Relaxed point defects in In4Ga2O9 (C2/m)

Each is one defect in a periodic cell, named by the atoms that it adds and removes. Nearby atoms may have rearranged, and its site needn't be the most stable one. Unless it was free, the lattice is the bulk crystal's, which may come from another functional.

One interstitial In atom (Ga12In25O54, charge +1), loosely relaxed in r2SCAN:
91
Lattice="0 9.8683 0 -7.8306 4.9341 6.0433 11.7805 0 5.9185" pbc="T T T"
Ga -1.397 1.643 1.242
Ga -1.398 8.221 1.24
O -0.317 3.142 1.474
O -0.314 6.725 1.472
O -0.519 9.866 1.456
In 1.816 3.188 1.709
In 1.817 6.677 1.71
In 1.564 9.866 1.929
O 3.818 3.285 2.537
In -0.603 4.935 2.518
O 3.819 6.579 2.538
O -2.687 4.932 2.644
O -2.738 8.184 2.585
O -2.737 11.55 2.588
O 3.651 9.865 2.691
O 1.513 4.931 3.128
O 1.488 1.661 3.382
O 1.488 8.201 3.381
In 3.769 4.931 3.956
In 3.535 1.686 4.126
In 3.534 8.176 4.128
In -2.87 9.864 4.118
In -2.846 3.253 4.17
In -2.848 6.607 4.171
O -0.647 3.366 4.399
O -0.648 6.494 4.397
O 5.636 1.853 4.457
O 5.776 4.931 4.519
O 5.637 8.01 4.456
O -0.714 9.865 4.455
Ga 6.692 3.324 4.718
Ga 6.693 6.538 4.716
Ga 0.151 8.2 4.724
In 6.519 9.866 4.722
Ga 0.152 11.53 4.725
In 0.821 4.928 5.042
O 2.959 3.43 5.331
O -3.295 4.928 5.306
O 2.96 6.43 5.331
O 9.8 1.66 5.403
O 9.802 8.203 5.401
O 3.352 9.866 5.352
O -3.151 8.236 5.466
O -3.152 11.492 5.465
O 7.281 3.445 6.528
In 8.869 4.925 6.451
O 7.288 6.416 6.524
O 0.642 8.184 6.514
O 0.642 11.551 6.515
O -5.696 13.283 6.55
O -5.699 6.45 6.551
O -5.656 9.868 6.622
O 6.837 9.867 6.704
O 0.737 4.933 6.966
Ga 3.578 3.32 7.103
Ga 3.581 6.544 7.102
In -2.795 4.933 7.245
Ga -2.669 8.272 7.238
Ga -2.67 11.459 7.239
O 4.48 4.931 7.323
In 4.039 9.866 7.25
O 4.776 7.927 7.374
O 4.773 11.806 7.379
O -1.768 6.697 7.554
O -1.775 9.866 7.578
O -1.77 13.035 7.552
In 0.389 9.867 7.793
In 6.876 8.163 7.918
In 6.873 11.567 7.921
In 6.392 4.931 8.043
In 0.281 6.653 8.021
In 0.279 13.081 8.021
O 2.416 6.576 8.568
O 2.437 9.867 8.574
O 2.414 13.156 8.569
O 6.799 3.322 9.385
O 6.799 6.538 9.385
O 6.806 9.864 9.353
O 0.245 4.931 9.471
O 0.238 8.291 9.483
O 0.237 11.441 9.478
In 2.424 8.158 10.029
In 2.424 11.574 10.029
In 2.351 4.932 10.14
O 4.543 4.932 10.333
O 4.521 7.985 10.31
O 4.522 11.747 10.311
Ga 5.473 6.494 10.746
Ga 5.473 13.237 10.746
In 5.193 9.865 10.76
O 2.685 9.865 11.298

O in place of one Ga atom (Ga11In24O55, charge +1), loosely relaxed in r2SCAN:
90
Lattice="0 9.8683 0 -7.8306 4.9341 6.0433 11.7805 0 5.9185" pbc="T T T"
Ga -1.419 1.593 1.222
Ga -1.442 8.276 1.236
In -1.33 4.906 1.255
O -0.463 6.746 1.538
O -0.522 9.861 1.536
O -0.414 3.101 1.556
In 1.687 3.234 1.901
In 1.642 6.634 1.889
In 1.637 9.876 1.873
O -2.839 4.871 2.643
O 3.728 6.554 2.559
O -2.752 8.235 2.632
O 3.769 9.893 2.623
O -2.756 11.529 2.563
O 3.625 3.27 2.745
O 1.459 1.574 3.433
O 1.519 4.98 3.365
O 1.517 8.253 3.418
In -2.887 6.542 4.014
In -2.823 9.923 4.041
In 3.582 1.692 4.14
In -2.941 3.218 4.146
In 3.659 4.915 4.092
In 3.64 8.161 4.072
O 5.741 1.781 4.283
O -0.84 6.787 4.432
O -0.844 3.117 4.516
O 5.791 4.932 4.486
O 5.729 8.047 4.469
O -0.77 9.858 4.559
Ga 6.693 3.322 4.686
Ga 6.727 6.514 4.743
In 6.669 9.858 4.711
In 0.068 4.951 4.758
Ga 0.203 8.28 4.761
Ga 0.175 11.465 4.794
O -3.184 4.944 5.318
O 9.898 4.931 5.252
O 3.362 9.845 5.292
O 9.813 1.608 5.379
O 3.218 6.525 5.444
O 9.778 8.269 5.399
O 3.173 3.345 5.507
O -3.335 11.419 5.453
O -3.346 8.191 5.575
O 7.243 3.294 6.455
O 7.291 6.536 6.51
O 0.726 8.23 6.536
O 0.762 11.527 6.548
O -5.793 6.547 6.574
O 7.197 9.863 6.64
O -5.802 13.192 6.579
O -5.981 9.87 6.732
O -0.214 5.055 6.788
O -2.821 8.162 6.865
O -2.02 7.117 7.041
Ga 3.789 3.33 7.233
In -2.609 4.896 7.226
Ga 3.835 6.522 7.183
In 3.837 9.857 7.235
Ga -2.804 11.384 7.235
O 4.734 4.922 7.499
O 4.806 8.06 7.492
O 4.797 11.662 7.486
O -1.738 9.941 7.564
O -1.822 12.912 7.589
In 6.855 4.905 7.802
In 6.9 8.169 7.829
In 6.903 11.559 7.82
In 0.441 6.67 7.928
In 0.317 9.887 7.867
In 0.274 13.107 7.911
O 2.502 6.552 8.529
O 2.424 13.193 8.537
O 2.371 9.858 8.646
O 0.319 4.956 9.334
O 6.87 9.842 9.304
O 6.749 3.285 9.366
O 6.783 6.583 9.386
O 0.212 8.209 9.399
O 0.214 11.517 9.442
In 2.406 4.926 10.102
In 2.341 8.177 10.106
In 2.306 11.57 10.107
O 4.446 8.062 10.413
O 4.419 11.69 10.407
O 4.524 4.938 10.455
Ga 5.447 6.534 10.733
In 5.374 9.885 10.7
Ga 5.438 13.206 10.733

O in place of one Ga atom (Ga11In24O55, charge -1), loosely relaxed in r2SCAN:
90
Lattice="0 9.8683 0 -7.8306 4.9341 6.0433 11.7805 0 5.9185" pbc="T T T"
Ga -1.429 1.607 1.22
Ga -1.49 8.269 1.25
In -1.307 4.917 1.309
O -0.559 9.858 1.502
O -0.41 3.096 1.563
O -0.475 6.77 1.552
In 1.727 3.234 1.907
In 1.628 6.631 1.888
In 1.575 9.862 1.901
O 3.748 6.552 2.516
O -2.781 11.575 2.538
O -2.787 8.233 2.635
O -2.839 4.963 2.686
O 3.634 9.818 2.66
O 3.608 3.249 2.793
O 1.505 4.991 3.33
O 1.434 1.576 3.437
O 1.474 8.208 3.433
In -2.849 9.988 4.02
In 3.58 1.678 4.132
In -2.962 3.309 4.135
In 3.613 4.867 4.106
In 3.59 8.15 4.089
In -2.907 6.642 4.202
O 5.785 4.924 4.365
O 5.707 8.05 4.405
O -0.757 9.854 4.434
O 5.703 1.776 4.523
O -0.866 3.116 4.516
O -0.83 6.728 4.483
Ga 6.683 3.323 4.683
Ga 6.684 6.512 4.707
In 6.671 9.851 4.66
In 0.113 4.916 4.807
Ga 0.16 8.265 4.792
Ga 0.149 11.445 4.779
O 9.916 4.914 5.295
O 3.349 9.838 5.31
O 9.792 1.599 5.381
O -3.277 4.966 5.367
O 3.286 6.512 5.42
O 9.744 8.243 5.409
O -3.431 11.535 5.393
O 3.22 3.289 5.535
O -3.167 8.483 5.484
O 7.243 3.353 6.46
O 7.233 6.543 6.478
O 0.806 8.24 6.518
O -5.833 6.531 6.582
O 7.202 9.853 6.604
O 0.655 11.397 6.558
O -5.834 13.195 6.583
O 0.862 4.832 6.658
O -6.082 9.866 6.717
O -2.931 8.861 6.89
O -1.861 9.896 7.072
Ga -2.862 11.53 7.148
Ga 3.793 6.51 7.194
In 3.827 9.855 7.244
Ga 3.792 3.321 7.258
In -2.698 4.99 7.317
O 4.728 4.927 7.506
O 4.793 8.046 7.483
O -1.77 12.977 7.483
O -1.575 6.582 7.553
O 4.791 11.648 7.551
In 6.861 4.946 7.832
In 0.404 6.543 7.84
In 6.893 8.178 7.823
In 6.892 11.574 7.765
In 0.282 9.776 7.88
In 0.349 13.066 7.859
O 2.486 6.563 8.558
O 2.478 13.111 8.604
O 2.375 9.85 8.668
O 6.826 9.884 9.246
O 6.721 3.316 9.345
O 0.343 4.849 9.338
O 6.776 6.614 9.415
O 0.21 8.216 9.419
O 0.175 11.45 9.398
In 2.382 4.905 10.095
In 2.31 8.169 10.106
In 2.291 11.535 10.126
O 4.43 8.058 10.402
O 4.408 11.689 10.448
O 4.502 4.936 10.453
Ga 5.422 6.533 10.741
In 5.366 9.881 10.668
Ga 5.428 13.205 10.73

O in place of one Ga atom (Ga11In24O55, charge -3), loosely relaxed in r2SCAN:
90
Lattice="0 9.8683 0 -7.8306 4.9341 6.0433 11.7805 0 5.9185" pbc="T T T"
O 1.194 4.984 0.74
Ga -1.449 8.262 1.25
Ga -1.404 1.596 1.251
In -1.083 4.908 1.255
O -0.566 9.845 1.578
O -0.379 3.034 1.688
In 1.802 3.216 1.766
O -0.516 6.807 1.835
In 1.636 6.65 1.922
In 1.53 9.822 1.987
O 3.745 6.575 2.5
O -2.803 8.268 2.544
O -2.718 4.903 2.625
O -2.767 11.524 2.555
O 3.661 3.266 2.691
O 3.6 9.808 2.65
O 1.561 4.995 3.335
O 1.446 1.579 3.474
O 1.459 8.197 3.522
In 3.694 4.895 4.036
In -2.879 6.585 3.985
In 3.571 1.728 4.111
In -2.926 3.252 4.117
In 3.619 8.165 4.098
In -2.87 9.912 4.06
O 5.733 8.124 4.352
In 6.579 10.043 4.384
O 5.812 5.014 4.494
O -0.773 9.846 4.549
O -0.849 3.119 4.569
Ga 6.716 3.414 4.727
Ga 6.742 6.615 4.691
O -0.894 6.721 4.737
O 5.605 1.961 4.803
In 0.165 4.911 4.776
Ga -6.198 6.635 4.836
Ga 0.181 11.455 4.826
Ga 0.15 8.253 4.876
O 9.94 4.942 5.308
O -3.273 4.972 5.306
O -3.404 8.239 5.301
O 3.364 9.873 5.298
O 9.862 1.608 5.408
O 3.291 6.525 5.409
O 9.94 8.225 5.398
O 3.164 3.372 5.49
O -4.845 8.345 5.516
O -3.362 11.456 5.452
O 7.088 9.892 6.405
O 7.367 3.397 6.475
O 7.298 6.582 6.451
O -5.954 6.381 6.647
O 0.754 8.205 6.612
O 0.811 11.476 6.559
O -5.864 13.177 6.604
O 0.756 4.918 6.687
Ga 3.808 3.351 7.193
In -2.771 4.938 7.246
Ga 3.81 6.523 7.182
In 3.875 9.897 7.228
Ga -2.68 11.402 7.225
O -1.741 12.997 7.447
O 4.762 4.941 7.455
O 4.799 8.067 7.452
O -1.729 9.942 7.565
O 4.8 11.699 7.569
In 6.908 8.244 7.7
In 6.924 11.574 7.661
In 6.911 4.962 7.805
In 0.388 6.566 7.937
In 0.264 9.859 7.907
In 0.373 13.109 7.893
O -1.582 6.085 8.374
O 2.522 6.585 8.555
O 2.394 9.853 8.646
O 2.547 13.134 8.576
O 6.84 9.948 9.108
O 6.78 3.313 9.341
O 6.783 6.571 9.271
O 0.515 4.822 9.424
O 0.239 8.207 9.479
O 0.277 11.538 9.452
In 2.505 4.926 10.116
In 2.353 8.184 10.118
In 2.393 11.539 10.091
O 4.615 4.986 10.428
O 4.446 8.076 10.398
O 4.507 11.666 10.449
In 5.525 9.851 10.686
Ga 5.472 13.226 10.717

O in place of one Ga atom (Ga11In24O55, charge -2, atomic moments summing to 0.9 μB), loosely relaxed in r2SCAN:
90
Lattice="0 9.8683 0 -7.8306 4.9341 6.0433 11.7805 0 5.9185" pbc="T T T"
O 1.242 4.95 0.731
Ga -1.413 1.599 1.225
In -1.078 4.912 1.229
Ga -1.446 8.266 1.253
O -0.569 9.856 1.583
O -0.421 3.039 1.717
O -0.523 6.802 1.842
In 1.702 3.208 1.911
In 1.637 6.647 1.916
In 1.544 9.841 1.958
O 3.738 6.567 2.49
O -2.784 11.543 2.52
O -2.723 4.884 2.593
O -2.794 8.277 2.59
O 3.598 9.815 2.625
O 3.642 3.276 2.667
O 1.541 4.994 3.343
O 1.45 1.581 3.479
O 1.461 8.202 3.499
In -2.819 6.54 3.923
In 3.701 4.892 4.034
In -2.807 9.982 4
In 3.61 1.73 4.084
In -2.922 3.261 4.113
In 3.618 8.164 4.079
O 5.727 8.125 4.363
In 6.571 10.04 4.41
O 5.815 5.014 4.495
O -0.752 9.85 4.543
O -0.842 3.113 4.57
Ga 6.725 3.417 4.735
Ga 6.733 6.618 4.71
O -0.888 6.731 4.743
O 5.613 1.963 4.836
In 0.158 4.913 4.801
Ga 0.195 11.456 4.849
Ga 0.174 8.255 4.872
O 9.986 4.929 5.278
O -3.231 4.988 5.298
O -3.335 8.271 5.333
O 3.371 9.878 5.267
O 9.891 1.617 5.382
O 3.289 6.523 5.396
O 9.915 8.221 5.41
O -3.359 11.456 5.432
O 3.17 3.363 5.478
O -4.664 8.353 5.488
O 7.086 9.887 6.44
O 7.367 3.396 6.483
O 7.294 6.589 6.474
O -5.946 6.462 6.632
O 0.759 8.202 6.612
O 0.814 11.468 6.577
O -5.868 13.185 6.598
O 0.73 4.919 6.709
Ga 3.8 3.343 7.189
In -2.748 4.929 7.247
Ga 3.8 6.518 7.17
In 3.843 9.892 7.202
Ga -2.688 11.393 7.215
O -1.745 12.981 7.449
O 4.755 4.937 7.461
O 4.783 8.068 7.462
O -1.749 9.916 7.517
O 4.78 11.684 7.6
In 6.886 8.244 7.725
In 6.898 11.577 7.666
In 6.896 4.959 7.802
In 0.369 6.572 7.949
In 0.243 9.85 7.912
In 0.362 13.104 7.903
O -1.606 6.099 8.401
O 2.519 6.575 8.551
O 2.389 9.852 8.639
O 2.533 13.135 8.573
O 6.858 9.928 9.172
O 6.778 3.314 9.345
O 6.81 6.576 9.318
O 0.492 4.819 9.431
O 0.239 8.208 9.481
O 0.257 11.529 9.458
In 2.477 4.913 10.106
In 2.372 8.179 10.08
In 2.363 11.543 10.077
O 4.59 4.96 10.428
O 4.497 8.072 10.393
O 4.472 11.686 10.466
Ga 5.528 6.564 10.735
In 5.466 9.888 10.673
Ga 5.474 13.217 10.715

O in place of one Ga atom (Ga11In24O55, charge +2, atomic moments summing to 0.8 μB), loosely relaxed in r2SCAN:
90
Lattice="0 9.8683 0 -7.8306 4.9341 6.0433 11.7805 0 5.9185" pbc="T T T"
Ga -1.443 1.595 1.184
In -1.377 4.905 1.232
Ga -1.439 8.249 1.243
O -0.441 3.108 1.508
O -0.559 9.859 1.547
O -0.494 6.714 1.679
In 1.639 3.223 1.837
In 1.636 6.607 1.861
In 1.561 9.852 1.893
O 3.74 6.556 2.546
O -2.78 11.581 2.513
O -2.879 4.902 2.626
O -2.76 8.236 2.644
O 3.655 3.275 2.715
O 3.6 9.833 2.691
O 1.569 4.913 3.322
O 1.459 1.64 3.422
O 1.448 8.182 3.433
In -2.893 6.552 3.994
In -2.815 9.997 3.967
In -2.965 3.286 4.115
In 3.575 8.161 4.121
In 3.546 1.632 4.167
O 5.726 1.761 4.21
In 3.637 4.946 4.157
O 5.781 4.929 4.325
O 5.69 8.046 4.403
O -0.869 3.135 4.47
O -0.773 9.866 4.489
Ga 6.696 3.33 4.632
In 6.694 9.829 4.648
In 0.097 4.938 4.739
Ga 6.697 6.516 4.698
O -0.928 6.757 4.694
Ga 0.162 8.271 4.789
Ga 0.145 11.48 4.771
O 9.832 4.928 5.248
O -3.208 4.998 5.336
O 3.259 9.829 5.35
O 9.77 1.579 5.364
O 9.785 8.233 5.417
O -3.396 11.498 5.385
O 3.23 3.298 5.457
O 3.207 6.544 5.459
O -3.135 8.586 5.817
O 7.178 3.31 6.411
O 7.245 6.531 6.468
O 0.653 11.448 6.543
O -5.782 6.515 6.583
O 0.668 8.237 6.559
O 7.094 9.863 6.608
O -5.793 13.185 6.588
O 0.689 4.904 6.652
O -5.887 9.858 6.698
O -2.57 8.717 6.999
Ga 3.776 3.312 7.225
Ga 3.793 6.514 7.215
O -1.85 9.94 7.179
Ga -2.928 11.594 7.153
In -2.804 4.964 7.295
In 3.894 9.834 7.25
O 4.705 4.913 7.449
O 4.808 8.024 7.512
O 4.802 11.658 7.454
O -1.809 13.01 7.465
In 6.814 4.916 7.782
In 6.899 8.165 7.803
In 6.892 11.574 7.784
In 0.436 6.578 7.882
In 0.391 9.84 7.901
In 0.324 13.094 7.859
O -1.713 6.584 7.972
O 2.501 6.56 8.573
O 2.469 13.122 8.561
O 2.43 9.857 8.666
O 6.723 3.302 9.342
O 0.355 4.866 9.325
O 6.883 9.848 9.278
O 6.785 6.603 9.397
O 0.235 8.23 9.394
O 0.181 11.481 9.383
In 2.402 4.896 10.093
In 2.332 8.162 10.112
In 2.305 11.549 10.1
O 4.519 4.931 10.464
O 4.439 8.06 10.46
O 4.416 11.676 10.48
Ga 5.437 6.526 10.737
In 5.384 9.877 10.672
Ga 5.439 13.201 10.732

O in place of one In atom (Ga12In23O55, charge +1, atomic moments summing to 1.7 μB), loosely relaxed in r2SCAN:
90
Lattice="0 9.8683 0 -7.8306 4.9341 6.0433 11.7805 0 5.9185" pbc="T T T"
Ga -1.507 1.612 1.24
Ga -1.492 8.243 1.251
In -1.511 4.934 1.352
O -0.621 9.865 1.538
O -0.518 3.144 1.572
O -0.514 6.715 1.663
In 1.483 9.859 1.795
In 1.591 3.253 1.869
In 1.625 6.6 1.865
O 3.754 9.808 2.141
O 3.736 3.312 2.529
O 3.754 6.568 2.529
O -2.8 8.201 2.618
O -2.805 11.528 2.609
O -2.83 4.925 2.977
O 1.563 4.936 3.329
O 1.547 1.579 3.401
O 1.53 8.266 3.418
In 3.631 1.79 4.064
In 3.675 4.949 4.091
In 3.655 8.085 4.053
In -2.871 9.874 4.102
O 5.759 1.867 4.197
In -2.94 3.183 4.244
In -2.965 6.671 4.22
O 5.743 7.988 4.398
O -0.815 3.117 4.481
O 5.804 4.927 4.46
O -0.743 9.861 4.507
In 6.563 9.86 4.601
Ga 6.764 3.353 4.717
Ga 6.771 6.497 4.747
O -0.878 6.732 4.71
In 0.15 4.918 4.808
Ga 0.207 8.275 4.792
Ga 0.208 11.451 4.783
O 3.681 9.873 5.089
O 9.847 4.941 5.31
O 9.766 1.618 5.393
O 3.24 3.346 5.417
O 3.23 6.54 5.431
O 9.774 8.233 5.405
O -3.346 8.287 5.487
O -3.361 11.439 5.489
O -3.663 4.893 5.851
O 7.272 3.343 6.509
O 7.301 6.494 6.539
O 0.827 8.287 6.53
O 0.861 11.446 6.51
O -5.943 6.567 6.58
O 7.096 9.877 6.552
O -5.968 13.151 6.576
O 0.859 4.939 6.674
O -5.891 9.857 6.711
O -3.136 4.867 7.126
In 3.804 9.868 7.144
Ga 3.743 3.343 7.202
Ga 3.783 6.528 7.199
Ga -2.799 8.37 7.238
Ga -2.711 11.525 7.243
O 4.784 8.068 7.441
O 4.774 11.678 7.398
O -1.642 12.951 7.376
O 4.698 4.927 7.467
O -1.65 6.905 7.487
O -1.818 9.903 7.507
In 6.886 8.186 7.785
In 6.877 11.549 7.801
In 6.793 4.92 7.895
In 0.456 6.615 7.864
In 0.305 9.877 7.881
In 0.35 13.127 7.854
O 2.513 6.585 8.585
O 2.415 9.862 8.636
O 2.462 13.151 8.571
O 6.831 9.861 9.24
O 0.29 4.951 9.314
O 6.746 3.3 9.414
O 6.744 6.556 9.422
O 0.243 8.243 9.41
O 0.226 11.486 9.42
In 2.333 4.925 10.11
In 2.322 8.196 10.12
In 2.31 11.541 10.099
O 4.467 4.928 10.441
O 4.417 8.082 10.413
O 4.414 11.646 10.39
Ga 5.364 6.535 10.719
In 5.397 9.865 10.691
Ga 5.366 13.189 10.711

O in place of one In atom (Ga12In23O55, charge -1), loosely relaxed in r2SCAN:
90
Lattice="0 9.8683 0 -7.8306 4.9341 6.0433 11.7805 0 5.9185" pbc="T T T"
Ga -1.42 1.584 1.225
Ga -1.449 8.296 1.246
In -1.503 4.947 1.308
O -0.493 3.161 1.475
O -0.508 6.73 1.507
O -0.492 9.87 1.525
In 1.605 3.264 1.921
In 1.575 6.622 1.928
In 1.724 9.871 1.865
O 3.708 6.58 2.544
O -2.785 11.469 2.545
O 3.723 3.357 2.563
O -2.781 8.211 2.595
O 3.65 9.874 2.718
O -2.868 4.955 2.858
O 1.492 1.65 3.411
O 1.465 4.944 3.379
O 1.455 8.212 3.423
In 3.647 1.674 4.024
In -2.932 3.146 4.117
In 3.592 4.943 4.112
In 3.591 8.238 4.07
In -2.871 9.827 4.102
O -0.816 3.022 4.326
In -2.941 6.635 4.289
O 5.719 8.04 4.337
O -0.847 6.773 4.445
O 5.722 1.872 4.508
O 5.766 4.955 4.47
O -0.767 9.853 4.522
In 6.564 9.887 4.594
Ga 6.728 3.388 4.747
Ga 6.703 6.535 4.732
In -0.077 4.889 4.804
Ga 0.183 8.267 4.794
Ga 0.205 11.428 4.759
O 9.785 4.956 5.285
O 9.782 1.609 5.386
O 3.249 3.301 5.422
O 3.271 6.587 5.415
O 9.778 8.283 5.395
O 3.42 9.902 5.359
O -3.431 11.422 5.415
O -2.504 4.729 5.5
O -3.363 8.285 5.504
O 7.294 3.383 6.529
O 7.263 6.522 6.511
O 0.79 8.307 6.533
O 0.66 11.505 6.549
O 0.77 4.94 6.625
O -5.865 6.582 6.571
O 7.077 9.852 6.556
O -5.866 13.162 6.569
O -5.913 9.884 6.749
O -2.63 4.309 6.95
Ga 3.775 3.339 7.179
Ga 3.745 6.549 7.194
Ga -2.921 11.428 7.18
O -1.807 13.015 7.199
Ga -2.742 8.258 7.286
In 3.884 9.877 7.288
O 4.684 4.95 7.477
O -1.701 6.851 7.543
O 4.803 8.037 7.53
O -1.874 9.938 7.487
O 4.806 11.711 7.547
In 0.288 6.63 7.829
In 6.912 8.177 7.807
In 6.905 11.553 7.763
In 6.791 4.948 7.896
In 0.261 9.876 7.878
In 0.38 13.165 7.852
O 2.438 6.6 8.553
O 2.478 13.16 8.559
O 2.374 9.899 8.667
O 6.817 9.864 9.241
O 0.28 4.928 9.299
O 6.743 3.308 9.407
O 0.206 8.279 9.44
O 0.17 11.557 9.388
O 6.763 6.555 9.455
In 2.345 4.949 10.069
In 2.284 8.203 10.108
In 2.288 11.568 10.115
O 4.481 4.94 10.433
O 4.398 8.101 10.423
O 4.4 11.654 10.438
Ga 5.365 6.556 10.742
In 5.413 9.878 10.726
Ga 5.381 13.194 10.731

O in place of one In atom (Ga12In23O55, charge -3), loosely relaxed in r2SCAN:
90
Lattice="0 9.8683 0 -7.8306 4.9341 6.0433 11.7805 0 5.9185" pbc="T T T"
Ga -1.45 1.567 1.2
In -1.363 4.916 1.242
Ga -1.464 8.298 1.199
O -0.471 6.76 1.442
O -0.443 3.091 1.457
O -0.631 9.863 1.469
In 1.661 3.148 1.913
In 1.582 6.655 2.032
O -2.841 8.25 2.518
O -2.835 11.518 2.521
O 3.778 3.358 2.607
O 3.746 6.569 2.582
O -2.851 4.935 2.65
O 4.389 9.895 3.171
O 1.467 4.925 3.407
O 1.595 1.78 3.535
O 1.58 8.133 3.531
In -2.933 3.236 4.129
In 3.589 4.95 4.111
In -2.924 6.687 4.118
In -2.802 9.903 4.052
In 3.561 1.721 4.213
In 3.553 8.192 4.203
O -0.835 3.045 4.345
O -0.813 6.847 4.312
In 6.287 9.882 4.449
O 5.767 4.949 4.51
O -0.705 9.893 4.491
O 5.659 1.962 4.606
O 5.647 7.936 4.586
Ga 6.746 3.4 4.747
Ga 0.221 8.306 4.744
Ga 0.238 11.472 4.739
In -0.138 4.943 4.768
Ga 6.732 6.501 4.754
Ga -6.284 6.479 4.952
O 9.817 4.916 5.238
O -2.543 4.969 5.256
O 9.688 1.634 5.368
O 9.705 8.226 5.358
O -3.208 8.354 5.416
O -3.255 11.454 5.436
O 3.216 3.387 5.51
O 3.227 6.519 5.506
O 3.189 9.884 5.474
O -5.567 12.799 6.368
O 7.312 3.374 6.511
O 7.298 6.531 6.517
O -5.359 6.863 6.457
O -5.169 14.248 6.519
O 0.615 4.946 6.645
O 0.634 8.232 6.552
O 6.531 9.867 6.555
O 0.641 11.523 6.556
O -6.021 9.897 6.82
In -3.182 4.947 7.2
Ga -2.805 8.289 7.233
Ga -2.787 11.473 7.245
Ga 3.72 3.391 7.256
Ga 3.724 6.504 7.261
In 4.066 9.887 7.275
O -1.899 6.699 7.484
O -1.841 9.881 7.522
O -1.89 13.064 7.493
O 4.699 4.945 7.565
O 4.757 11.792 7.638
O 4.74 7.98 7.664
In 6.854 8.172 7.798
In 0.314 9.875 7.842
In 6.875 11.575 7.755
In 6.84 4.95 7.86
In 0.203 6.605 7.859
In 0.21 13.152 7.858
O 2.375 6.537 8.574
O 2.434 9.864 8.615
O 2.384 13.201 8.582
O 0.159 4.942 9.339
O 6.813 9.878 9.253
O 6.747 3.311 9.368
O 6.756 6.537 9.406
O 0.18 8.246 9.394
O 0.17 11.505 9.4
In 2.279 4.937 10.123
In 2.336 8.174 10.058
In 2.297 11.537 10.061
O 4.4 11.608 10.443
O 4.47 4.922 10.523
O 4.426 8.006 10.51
Ga 5.37 13.172 10.653
In 5.442 9.807 10.775

O in place of one In atom (Ga12In23O55, charge -5), loosely relaxed in r2SCAN:
90
Lattice="0 9.8683 0 -7.8306 4.9341 6.0433 11.7805 0 5.9185" pbc="T T T"
O 1.294 4.929 0.741
In -1.136 4.93 1.248
O -0.505 6.855 1.548
O -0.716 9.867 1.483
O -0.505 3.006 1.55
In 1.63 3.064 1.856
In 1.627 6.786 1.857
O 3.769 3.338 2.494
O 3.775 6.55 2.503
O -2.853 8.201 2.546
O 2.809 9.949 2.458
O -2.855 11.531 2.551
O -2.733 4.927 2.66
O 1.559 4.948 3.251
O 5.064 9.809 3.276
O 1.53 2.111 3.706
O 1.537 7.834 3.66
In 3.601 1.559 3.952
In 3.601 8.315 3.964
In -2.806 9.864 3.983
In -2.969 3.243 4.142
In 3.599 4.939 4.053
In -2.955 6.617 4.13
O 5.787 4.932 4.439
O -0.906 3.133 4.521
O -0.884 6.718 4.516
O -0.692 9.865 4.485
In 6.553 9.852 4.63
In 0.134 4.915 4.683
O 5.655 1.913 4.778
Ga 6.697 3.363 4.771
Ga 6.714 6.489 4.782
Ga 0.188 8.234 4.775
Ga 0.18 11.492 4.781
O 5.66 7.927 4.86
O 9.709 1.613 5.31
O -3.296 4.936 5.295
O 9.907 4.934 5.267
O 9.715 8.254 5.309
O 3.053 9.873 5.332
O 3.307 3.337 5.414
O 3.275 6.542 5.414
O -3.242 8.339 5.368
O -3.272 11.381 5.372
O -5.484 6.898 6.313
O -5.487 12.877 6.348
O 7.351 3.36 6.508
O 7.387 6.487 6.513
O 0.694 4.927 6.624
O 0.611 8.236 6.587
O 7.192 9.87 6.573
O 0.61 11.491 6.592
Ga 10.238 1.552 7.093
Ga 10.243 8.313 7.093
Ga 3.773 3.354 7.162
Ga 3.768 6.523 7.158
Ga -2.789 8.256 7.16
In 3.788 9.868 7.173
Ga -2.79 11.474 7.158
In -3.366 4.935 7.312
O -1.895 6.685 7.404
O -1.89 13.042 7.367
O 4.733 4.94 7.501
O -1.873 9.866 7.475
O 4.732 8.075 7.567
O 4.736 11.662 7.553
In 6.851 8.165 7.738
In 0.179 6.572 7.831
In 6.85 11.56 7.757
In 0.176 13.156 7.834
In 6.92 4.929 7.852
In 0.221 9.864 7.881
O 2.425 6.575 8.505
O 2.431 13.159 8.507
O 2.319 9.869 8.616
O 6.772 9.861 9.232
O 6.714 3.297 9.308
O 0.284 4.931 9.302
O 6.719 6.567 9.296
O 0.14 8.213 9.409
O 0.143 11.523 9.411
In 2.363 4.934 10.024
In 2.267 8.178 10.051
In 2.277 11.558 10.052
O 4.36 8.057 10.372
O 4.374 11.677 10.382
O 4.501 4.935 10.476
Ga 5.432 6.558 10.706
In 5.371 9.861 10.704
Ga 5.433 13.184 10.728
